Relaxed structures: SrAg2S2

In SrAg2S2, every Sr atom was replaced by Ca or Pb. Each began in the structure of SrAg2S2, and the atoms and the lattice relaxed within its symmetry.

CaAg2S2 (I41/amd), relaxed in PBEsol (GPAW):
{"group": "I4_1/amd", "origin": 2, "cell": {"a": 5.767, "c": 12.505}, "sites": [["Ag", "8d", 0, 0, 0.5], ["Ca", "4a", 0, 0.25, 0.875], ["S", "8e", 0, 0.25, 0.0992]]}

CaAg2S2 (I41/amd), relaxed in r2SCAN (VASP):
{"group": "I4_1/amd", "origin": 2, "cell": {"a": 5.856, "c": 12.617}, "sites": [["Ag", "8d", 0, 0, 0.5], ["Ca", "4a", 0, 0.25, 0.875], ["S", "8e", 0, 0.25, 0.0996]]}

PbAg2S2 (I41/amd), unstable to distortion according to a learned potential, relaxed in PBEsol (GPAW):
{"group": "I4_1/amd", "origin": 2, "cell": {"a": 5.957, "c": 12.725}, "sites": [["Ag", "8d", 0, 0, 0.5], ["Pb", "4a", 0, 0.25, 0.875], ["S", "8e", 0, 0.25, 0.1062]]}

PbAg2S2 (I41/amd), unstable to distortion according to a learned potential, relaxed in r2SCAN (VASP):
{"group": "I4_1/amd", "origin": 2, "cell": {"a": 6.054, "c": 12.852}, "sites": [["Ag", "8d", 0, 0, 0.5], ["Pb", "4a", 0, 0.25, 0.875], ["S", "8e", 0, 0.25, 0.1068]]}

CaAg2S2 (I41/amd), held on the lattice of SrAg2S2, relaxed in HSE06 (VASP):
{"group": "I4_1/amd", "origin": 2, "cell": {"a": 6.159, "c": 12.81}, "sites": [["Ag", "8d", 0, 0, 0.5], ["Ca", "4a", 0, 0.25, 0.875], ["S", "8e", 0, 0.25, 0.1051]]}

CaAg2S2 (I41/amd), held on the lattice of SrAg2S2, relaxed in PBEsol (GPAW):
{"group": "I4_1/amd", "origin": 2, "cell": {"a": 6.016, "c": 12.696}, "sites": [["Ag", "8d", 0, 0, 0.5], ["Ca", "4a", 0, 0.25, 0.875], ["S", "8e", 0, 0.25, 0.1046]]}

CaAg2S2 (I41/amd), held on the lattice of SrAg2S2, relaxed in r2SCAN (VASP):
{"group": "I4_1/amd", "origin": 2, "cell": {"a": 6.105, "c": 12.823}, "sites": [["Ag", "8d", 0, 0, 0.5], ["Ca", "4a", 0, 0.25, 0.875], ["S", "8e", 0, 0.25, 0.1046]]}
